Relaxed crystal structures

Y3TiO6 (Cmmm), relaxed in r2SCAN+U:
{"group": "Cmmm", "cell": {"a": 11.538, "b": 20.113, "c": 2.95}, "sites": [["Y", "4i", 0, 0.1719, 0], ["Y", "8p", 0.2426, 0.4145, 0], ["Ti", "4i", 0, 0.3341, 0], ["O", "4h", 0.2555, 0, 0.5], ["O", "4j", 0, 0.2576, 0.5], ["O", "8q", 0.1124, 0.3732, 0.5], ["O", "8q", 0.1287, 0.1289, 0.5]]}

Y3TiO6 (P21/c), relaxed in r2SCAN+U:
{"group": "P2_1/n", "cell": {"a": 5.499, "b": 5.781, "c": 8.094, "beta": 91.39}, "sites": [["Y", "4e", 0.9787, 0.0633, 0.2507], ["Y", "2c", 0, 0.5, 0], ["Ti", "2b", 0.5, 0, 0], ["O", "4e", 0.143, 0.4316, 0.2612], ["O", "4e", 0.6806, 0.3016, 0.0779], ["O", "4e", 0.2031, 0.1791, 0.9326]]}

Y3GaO6 (R-3), no spin, relaxed in r2SCAN+U:
{"group": "R-3", "cell": {"a": 9.342, "c": 10.679}, "sites": [["Y", "18f", 0.0422, 0.2677, 0.2024], ["Ga", "3a", 0, 0, 0], ["Ga", "3b", 0, 0, 0.5], ["O", "18f", 0.0278, 0.1838, 0.8868], ["O", "18f", 0.0284, 0.2011, 0.4028]]}

Y3GaO6 (Ia-3), no spin, relaxed in r2SCAN+U:
{"group": "Ia-3", "cell": {"a": 10.291}, "sites": [["Y", "24d", -0.037, 0, 0.25], ["Ga", "8b", 0.25, 0.25, 0.25], ["O", "48e", 0.3824, 0.1629, 0.3757]]}

Y3TiO6 (Cmc21), relaxed in r2SCAN+U:
{"group": "Cmc2_1", "cell": {"a": 8.92, "b": 10.841, "c": 5.499}, "sites": [["Y", "8b", 0.2013, 0.1133, 0.42], ["Y", "4a", 0, 0.3966, 0.3685], ["Ti", "4a", 0, 0.1555, 0.9342], ["O", "8b", 0.3406, -0.0136, 0.6434], ["O", "8b", 0.1515, 0.2477, 0.1109], ["O", "4a", 0, 0.0105, 0.2314], ["O", "4a", 0, 0.2223, 0.5992]]}

Y3TiO6 (P1), relaxed in r2SCAN+U:
{"group": "P1", "cell": {"a": 5.617, "b": 5.649, "c": 5.848, "alpha": 91.21, "beta": 117.8, "gamma": 119.54}, "sites": [["Y", "1a", 0, 0, 0], ["Y", "1a", 0.01, 0.5094, 0.5105], ["Y", "1a", 0.5652, 0.7866, 0.3453], ["Ti", "1a", 0.584, 0.298, 0.8693], ["O", "1a", 0.066, 0.6726, 0.1624], ["O", "1a", 0.093, 0.9253, 0.6681], ["O", "1a", 0.4925, 0.5806, 0.6687], ["O", "1a", 0.4934, 0.4002, 0.149], ["O", "1a", 0.7469, 0.1899, 0.6773], ["O", "1a", 0.7582, 0.099, 0.1582]]}

Y3TiO6 (Pm), relaxed in r2SCAN+U:
{"group": "Pm", "cell": {"a": 8.44, "b": 3.447, "c": 13.665, "beta": 102.65}, "sites": [["Y", "1a", 0, 0, 0], ["Y", "1a", 0.025, 0, 0.7383], ["Y", "1a", 0.3278, 0, 0.4025], ["Y", "1a", 0.3872, 0, 0.691], ["Y", "1a", 0.636, 0, 0.0508], ["Y", "1b", 0.0111, 0.5, 0.23], ["Y", "1b", 0.3738, 0.5, 0.1821], ["Y", "1b", 0.6501, 0.5, 0.5593], ["Y", "1b", 0.9976, 0.5, 0.5013], ["Ti", "1a", 0.6907, 0, 0.3389], ["Ti", "1b", 0.3313, 0.5, 0.8975], ["Ti", "1b", 0.693, 0.5, 0.8427], ["O", "1a", 0.1396, 0, 0.5796], ["O", "1a", 0.1864, 0, 0.9009], ["O", "1a", 0.2304, 0, 0.2399], ["O", "1a", 0.4853, 0, 0.552], ["O", "1a", 0.5095, 0, 0.8709], ["O", "1a", 0.5548, 0, 0.2017], ["O", "1a", 0.7862, 0, 0.4852], ["O", "1a", 0.8376, 0, 0.8357], ["O", "1a", 0.8849, 0, 0.1491], ["O", "1b", 0.1248, 0.5, 0.0788], ["O", "1b", 0.1621, 0.5, 0.3953], ["O", "1b", 0.2413, 0.5, 0.7526], ["O", "1b", 0.4599, 0.5, 0.0359], ["O", "1b", 0.5111, 0.5, 0.3719], ["O", "1b", 0.5626, 0.5, 0.7074], ["O", "1b", 0.7774, 0.5, 0.9861], ["O", "1b", 0.8273, 0.5, 0.332], ["O", "1b", 0.8994, 0.5, 0.6548]]}

Y3GaO6 (Pm), no spin, relaxed in r2SCAN+U:
{"group": "Pm", "cell": {"a": 8.573, "b": 3.451, "c": 13.434, "beta": 104.11}, "sites": [["Y", "1a", 0, 0, 0], ["Y", "1a", 0.0342, 0, 0.7337], ["Y", "1a", 0.3187, 0, 0.4064], ["Y", "1a", 0.3952, 0, 0.7007], ["Y", "1a", 0.6254, 0, 0.0422], ["Y", "1b", 0.0118, 0.5, 0.2249], ["Y", "1b", 0.3762, 0.5, 0.189], ["Y", "1b", 0.6435, 0.5, 0.5523], ["Y", "1b", 0.9937, 0.5, 0.5002], ["Ga", "1a", 0.7106, 0, 0.3295], ["Ga", "1b", 0.3282, 0.5, 0.8992], ["Ga", "1b", 0.7263, 0.5, 0.8331], ["O", "1a", 0.138, 0, 0.5797], ["O", "1a", 0.1819, 0, 0.9029], ["O", "1a", 0.2279, 0, 0.2387], ["O", "1a", 0.4877, 0, 0.5576], ["O", "1a", 0.482, 0, 0.8753], ["O", "1a", 0.5581, 0, 0.2064], ["O", "1a", 0.7808, 0, 0.4743], ["O", "1a", 0.8397, 0, 0.8274], ["O", "1a", 0.8795, 0, 0.1448], ["O", "1b", 0.1205, 0.5, 0.0796], ["O", "1b", 0.1482, 0.5, 0.393], ["O", "1b", 0.2407, 0.5, 0.7539], ["O", "1b", 0.4522, 0.5, 0.0366], ["O", "1b", 0.4837, 0.5, 0.3782], ["O", "1b", 0.5717, 0.5, 0.7154], ["O", "1b", 0.7725, 0.5, 0.9739], ["O", "1b", 0.8191, 0.5, 0.3235], ["O", "1b", 0.8979, 0.5, 0.6514]]}

Y3TiO6 (C2/m), relaxed in r2SCAN+U:
{"group": "C2/m", "cell": {"a": 13.662, "b": 3.447, "c": 33.689, "beta": 102.51}, "sites": [["Y", "4i", 0.6268, 0, 0.1215], ["Y", "4i", 0.6162, 0, 0.3675], ["Y", "4i", 0.6504, 0, 0.6271], ["Y", "4i", 0.6388, 0, 0.8748], ["Y", "4i", 0.6804, 0, 0.0316], ["Y", "4i", 0.6685, 0, 0.2782], ["Y", "4i", 0.6951, 0, 0.536], ["Y", "4i", 0.6923, 0, 0.785], ["Ti", "4i", 0.97, 0, 0.0443], ["Ti", "4i", 0.9574, 0, 0.2912], ["Y", "4i", 0.9722, 0, 0.5488], ["Ti", "4i", 0.9821, 0, 0.7976], ["O", "4i", 0.1134, 0, 0.0669], ["O", "4i", 0.1015, 0, 0.3136], ["O", "4i", 0.1389, 0, 0.5736], ["O", "4i", 0.1255, 0, 0.8202], ["O", "4i", 0.8317, 0, 0.0117], ["O", "4i", 0.8195, 0, 0.2584], ["O", "4i", 0.827, 0, 0.5075], ["O", "4i", 0.8436, 0, 0.7651], ["O", "4i", 0.7791, 0, 0.0938], ["O", "4i", 0.7653, 0, 0.3413], ["O", "4i", 0.8131, 0, 0.5962], ["O", "4i", 0.7911, 0, 0.8471], ["O", "4i", 0.4628, 0, 0.0799], ["O", "4i", 0.4489, 0, 0.3261], ["O", "4i", 0.4875, 0, 0.5901], ["O", "4i", 0.4748, 0, 0.8333], ["O", "2b", 0, 0.5, 0], ["O", "4i", 0.4883, 0, 0.2465], ["O", "2d", 0, 0.5, 0.5]]}

Y2O3 (R-3), no spin, relaxed in r2SCAN+U:
{"group": "R-3", "cell": {"a": 9.59, "c": 11.29}, "sites": [["Y", "3a", 0, 0, 0], ["Y", "3b", 0, 0, 0.5], ["Y", "18f", 0.0388, 0.2657, 0.2096], ["O", "18f", 0.0259, 0.2184, 0.4028], ["O", "18f", 0.0278, 0.1878, 0.8702]]}

Y3TiO6 (P-1), relaxed in r2SCAN+U:
{"group": "P-1", "cell": {"a": 6.536, "b": 8.959, "c": 9.529, "alpha": 89.68, "beta": 90, "gamma": 84.52}, "sites": [["Y", "2i", 0.0032, 0.242, 0.2532], ["Y", "2i", 0.0707, 0.3314, 0.5942], ["Y", "2i", 0.0821, 0.8358, 0.0988], ["Y", "2i", 0.2625, 0.4263, 0.9954], ["Y", "2i", 0.43, 0.9286, 0.8368], ["Y", "2i", 0.4404, 0.4102, 0.3467], ["Ti", "2i", 0.2762, 0.9429, 0.4907], ["Ti", "2i", 0.4961, 0.748, 0.2582], ["O", "2i", 0.0679, 0.6375, 0.9529], ["O", "2i", 0.0895, 0.4419, 0.3731], ["O", "2i", 0.0912, 0.9444, 0.8769], ["O", "2i", 0.1068, 0.121, 0.4501], ["O", "2i", 0.2016, 0.7886, 0.3265], ["O", "2i", 0.2009, 0.2716, 0.8114], ["O", "2i", 0.3112, 0.7787, 0.6481], ["O", "2i", 0.3261, 0.2575, 0.1723], ["O", "2i", 0.3988, 0.3924, 0.5807], ["O", "2i", 0.4122, 0.8804, 0.0793], ["O", "2i", 0.4669, 0.0587, 0.6303], ["O", "2i", 0.4595, 0.5556, 0.1461]]}

Y2O3 (C2/m), no spin, relaxed in r2SCAN+U:
{"group": "C2/m", "cell": {"a": 13.946, "b": 3.489, "c": 8.613, "beta": 100.2}, "sites": [["Y", "4i", 0.6353, 0, 0.4875], ["Y", "4i", 0.6906, 0, 0.137], ["Y", "4i", 0.9671, 0, 0.1866], ["O", "4i", 0.1276, 0, 0.2823], ["O", "4i", 0.8254, 0, 0.0302], ["O", "4i", 0.7934, 0, 0.3767], ["O", "4i", 0.4709, 0, 0.3431], ["O", "2b", 0, 0.5, 0]]}
